Relaxed surfaces of Ba3WFe2O9 (P63/mmc)

Miller indices refer to the conventional cell with roughly a = 5.8 Å, c = 14.2 Å. A slab's termination, or an adsorbate's site, needn't be the most stable one. Unless it was free, the lattice is the bulk crystal's, which may come from another functional.

A (10-12) slab with H added as an adsorbate (12 Ba, 8 Fe, 1 H, 36 O and 4 W atoms, net moment 1 μB), relaxed in r2SCAN with the first 21 atoms held:
61
Lattice="5.7459 0 0 0 17.2991 0 0 0 23.9414" pbc="T T F"
O 1.203 16.599 6.097
Ba 0.11 14.394 6.626
O 0.047 11.516 6.743
Ba 0.061 8.423 7.1
Fe 2.468 16.607 7.347
O 1.436 3.288 7.538
O 4.226 3.295 7.543
O 3.884 15.408 7.695
Ba 5.655 1.054 7.951
O 2.859 0.996 8.145
W 5.732 11.509 8.52
W 2.828 2.977 8.605
O 4.38 10.138 8.614
O 1.453 15.591 8.65
O 4.253 7.344 8.653
O 1.588 7.355 8.714
O 1.339 10.118 8.722
O 1.402 12.837 8.749
O 4.443 12.897 8.721
Fe 2.931 8.744 8.91
Fe 2.832 14.219 8.884
Ba 5.736 4.918 9.145
O 2.819 4.641 9.485
O 1.442 2.355 10.051
O 4.216 2.411 10.083
Fe 2.894 6.536 10.115
Ba 2.798 0.025 10.675
O 5.645 11.456 10.682
Ba 0.019 14.458 10.683
O 5.641 17.27 10.68
Ba 0.096 8.629 10.753
O 2.991 8.649 10.769
Ba 2.843 11.438 10.755
O 2.975 14.417 10.76
Fe 5.707 2.038 11.257
O 4.506 6.19 11.346
O 1.563 6.173 11.559
O 0.073 3.927 11.983
Ba 2.856 3.573 12.204
Fe 5.693 17.137 12.533
Fe 0.003 11.67 12.57
W 5.725 5.666 12.666
O 1.471 13.047 12.683
O 4.179 12.98 12.721
O 1.53 15.766 12.715
O 1.303 1.218 12.756
O 4.372 1.252 12.785
O 1.396 10.299 12.802
O 4.238 15.75 12.819
W 2.874 14.369 12.902
O 0.057 7.614 13.268
Ba 2.961 7.629 13.473
O 4.682 10.443 13.746
O 4.526 5.335 13.942
O 1.504 5.284 14.023
Fe 0.382 9.293 14.11
Ba 2.831 0.116 14.343
O 2.821 14.374 14.687
Ba 2.738 11.513 14.809
H 1.118 5.106 14.886
O 1.668 9.269 15.346

A (10-12) slab with H added as an adsorbate (12 Ba, 8 Fe, 1 H, 36 O and 4 W atoms, net moment 1 μB), relaxed in r2SCAN with the first 21 atoms held:
61
Lattice="5.7459 0 0 0 17.2991 0 0 0 23.9414" pbc="T T F"
O 1.203 16.599 6.097
Ba 0.11 14.394 6.626
O 0.047 11.516 6.743
Ba 0.061 8.423 7.1
Fe 2.468 16.607 7.347
O 1.436 3.288 7.538
O 4.226 3.295 7.543
O 3.884 15.408 7.695
Ba 5.655 1.054 7.951
O 2.859 0.996 8.145
W 5.732 11.509 8.52
W 2.828 2.977 8.605
O 4.38 10.138 8.614
O 1.453 15.591 8.65
O 4.253 7.344 8.653
O 1.588 7.355 8.714
O 1.339 10.118 8.722
O 1.402 12.837 8.749
O 4.443 12.897 8.721
Fe 2.931 8.744 8.91
Fe 2.832 14.219 8.884
Ba 5.714 4.963 9.225
O 2.815 4.642 9.497
O 1.419 2.324 10.04
O 4.181 2.365 10.091
Fe 2.858 6.522 10.183
Ba 2.818 11.488 10.631
O 5.665 11.469 10.636
Ba 0.012 14.5 10.589
Ba 2.755 0.018 10.666
O 5.573 17.26 10.688
Ba 0.04 8.57 10.83
O 2.937 8.673 10.796
O 3 14.334 10.827
Fe 5.704 2.004 11.217
O 1.385 6.216 11.408
O 4.366 6.185 11.363
O 5.732 3.881 11.922
Ba 2.835 3.55 12.221
Fe 5.666 11.873 12.49
O 1.427 13.041 12.641
Fe 5.584 17.12 12.553
O 1.185 1.186 12.741
O 1.539 15.74 12.689
O 4.228 1.136 12.839
W 5.722 5.535 12.822
O 4.021 12.729 12.873
W 2.833 14.356 12.881
O 4.294 15.609 12.869
O 0.651 10.361 13.217
O 5.685 7.496 13.371
Ba 2.876 7.363 13.519
O 1.363 5.191 13.894
O 4.325 5.173 13.877
Ba 2.708 0.067 14.389
Fe 0.222 9.022 14.471
O 2.73 14.34 14.683
Ba 2.471 11.521 14.823
O 4.343 9.722 15.198
O 1.769 9.031 15.371
H 3.632 9.215 15.636

A (10-12) slab with H added as an adsorbate (12 Ba, 8 Fe, 1 H, 36 O and 4 W atoms, net moment 1 μB), relaxed in r2SCAN with the first 21 atoms held:
61
Lattice="5.7459 0 0 0 17.2991 0 0 0 23.9414" pbc="T T F"
O 1.203 16.599 6.097
Ba 0.11 14.394 6.626
O 0.047 11.516 6.743
Ba 0.061 8.423 7.1
Fe 2.468 16.607 7.347
O 1.436 3.288 7.538
O 4.226 3.295 7.543
O 3.884 15.408 7.695
Ba 5.655 1.054 7.951
O 2.859 0.996 8.145
W 5.732 11.509 8.52
W 2.828 2.977 8.605
O 4.38 10.138 8.614
O 1.453 15.591 8.65
O 4.253 7.344 8.653
O 1.588 7.355 8.714
O 1.339 10.118 8.722
O 1.402 12.837 8.749
O 4.443 12.897 8.721
Fe 2.931 8.744 8.91
Fe 2.832 14.219 8.884
Ba 5.717 4.941 9.227
O 2.828 4.662 9.48
O 1.431 2.373 10.055
O 4.203 2.407 10.087
Fe 2.866 6.515 10.139
O 5.694 11.464 10.64
Ba 2.785 0.021 10.664
O 5.628 -0.001 10.666
Ba 0.044 8.593 10.738
Ba 2.813 11.435 10.744
Ba 0.02 14.396 10.683
O 2.949 8.638 10.772
O 2.996 14.405 10.778
Fe 5.699 2.017 11.245
O 1.393 6.247 11.379
O 4.368 6.227 11.358
O 0 3.93 11.963
Ba 2.851 3.598 12.222
Fe 5.662 17.126 12.522
Fe 5.629 11.647 12.616
O 1.51 13.051 12.648
O 1.265 1.225 12.733
O 1.525 15.776 12.692
O 4.345 1.247 12.778
W 5.745 5.589 12.815
O 4.169 12.951 12.802
O 4.253 15.752 12.816
W 2.852 14.38 12.872
O 1.266 10.258 12.985
Ba 2.91 7.579 13.3
O 5.735 7.596 13.329
O 4.36 10.218 13.764
O 1.393 5.32 13.893
O 4.346 5.319 13.888
Fe 0.146 9.275 14.093
Ba 2.807 0.12 14.329
O 2.789 14.404 14.676
Ba 2.621 11.652 14.752
O 1.218 9.463 15.703
H 0.995 8.917 16.46

A (10-12) slab (12 Ba, 8 Fe, 36 O and 4 W atoms), relaxed in r2SCAN with the first 21 atoms held:
60
Lattice="5.7459 0 0 0 17.2991 0 0 0 23.9414" pbc="T T F"
O 1.203 16.599 6.097
Ba 0.11 14.394 6.626
O 0.047 11.516 6.743
Ba 0.061 8.423 7.1
Fe 2.468 16.607 7.347
O 1.436 3.288 7.538
O 4.226 3.295 7.543
O 3.884 15.408 7.695
Ba 5.655 1.054 7.951
O 2.859 0.996 8.145
W 5.732 11.509 8.52
W 2.828 2.977 8.605
O 4.38 10.138 8.614
O 1.453 15.591 8.65
O 4.253 7.344 8.653
O 1.588 7.355 8.714
O 1.339 10.118 8.722
O 1.402 12.837 8.749
O 4.443 12.897 8.721
Fe 2.931 8.744 8.91
Fe 2.832 14.219 8.884
Ba 5.729 4.95 9.231
O 2.83 4.651 9.483
O 1.435 2.352 10.05
O 4.215 2.39 10.087
Fe 2.895 6.532 10.186
Ba 2.79 0.033 10.679
O 5.631 11.46 10.694
O 2.977 14.423 10.746
Ba 0.016 14.461 10.685
O 5.629 17.268 10.681
Ba 0.069 8.548 10.764
O 2.976 8.612 10.763
Ba 2.842 11.419 10.758
Fe 5.711 2.047 11.255
O 1.426 6.229 11.392
O 4.392 6.191 11.355
O 0.03 3.929 11.958
Ba 2.877 3.631 12.212
Fe 5.673 17.137 12.535
Fe 0.025 11.662 12.557
O 1.272 1.225 12.73
O 1.458 13.043 12.692
O 4.163 12.984 12.72
O 1.52 15.761 12.721
O 4.353 1.238 12.79
W 0.033 5.603 12.837
O 1.403 10.291 12.79
O 4.225 15.742 12.831
W 2.872 14.371 12.923
O 0.005 7.584 13.296
Ba 2.951 7.528 13.485
O 4.718 10.471 13.743
O 1.425 5.291 13.903
O 4.381 5.287 13.899
Fe 0.389 9.274 14.095
Ba 2.799 0.157 14.344
O 2.812 14.362 14.699
Ba 2.749 11.485 14.817
O 1.652 9.284 15.347
